Relaxed crystal structures

KZn2F6 (P-31m), relaxed in r2SCAN:
{"group": "P-31m", "cell": {"a": 5.268, "c": 5.687}, "sites": [["K", "1a", 0, 0, 0], ["Zn", "2d", "1/3", "2/3", 0.5], ["F", "6k", 0.3827, 0, 0.3072]]}

Ba6AgP2 (P-31m), relaxed in r2SCAN:
{"group": "P-31m", "cell": {"a": 8.026, "c": 7.866}, "sites": [["Ba", "6k", 0.3492, 0, 0.2677], ["Ag", "1a", 0, 0, 0], ["P", "2d", "1/3", "2/3", 0.5]]}

RbSc2Cl6 (C2/m), relaxed in r2SCAN:
{"group": "C2/m", "cell": {"a": 6.536, "b": 11.043, "c": 7.598, "beta": 92.01}, "sites": [["Rb", "2a", 0, 0, 0], ["Sc", "4h", 0, 0.3466, 0.5], ["Cl", "4i", 0.3733, 0, 0.7147], ["Cl", "8j", 0.1734, 0.1785, 0.3158]]}

ScCl3 (P-31m), relaxed in r2SCAN:
{"group": "P-31m", "cell": {"a": 6.407, "c": 6.2}, "sites": [["Sc", "2d", "1/3", "2/3", 0.5], ["Cl", "6k", 0.3607, 0, 0.2718]]}

KZnGaF6 (P312), relaxed in r2SCAN:
{"group": "P312", "cell": {"a": 5.251, "c": 5.686}, "sites": [["K", "1a", 0, 0, 0], ["Zn", "1d", "1/3", "2/3", 0.5], ["Ga", "1f", "2/3", "1/3", 0.5], ["F", "6l", 0.3864, 0.019, 0.3114]]}

Ti6CO2 (P-31m), relaxed in r2SCAN:
{"group": "P-31m", "cell": {"a": 5.185, "c": 4.782}, "sites": [["Ti", "6k", 0.3338, 0, 0.2456], ["C", "1a", 0, 0, 0], ["O", "2d", "1/3", "2/3", 0.5]]}

Ba6Pd2Ag (P-31m), relaxed in r2SCAN:
{"group": "P-31m", "cell": {"a": 7.994, "c": 7.666}, "sites": [["Ba", "6k", 0.3435, 0, 0.2341], ["Pd", "2c", "1/3", "2/3", 0], ["Ag", "1b", 0, 0, 0.5]]}

Cr6CN2 (P-31m), relaxed in r2SCAN:
{"group": "P-31m", "cell": {"a": 4.874, "c": 4.533}, "sites": [["Cr", "6k", 0.338, 0, 0.2461], ["C", "1a", 0, 0, 0], ["N", "2d", "1/3", "2/3", 0.5]]}

NaZn2F6 (P-31m), relaxed in r2SCAN:
{"group": "P-31m", "cell": {"a": 5.218, "c": 4.828}, "sites": [["Na", "1a", 0, 0, 0], ["Zn", "2d", "1/3", "2/3", 0.5], ["F", "6k", 0.363, 0, 0.2802]]}
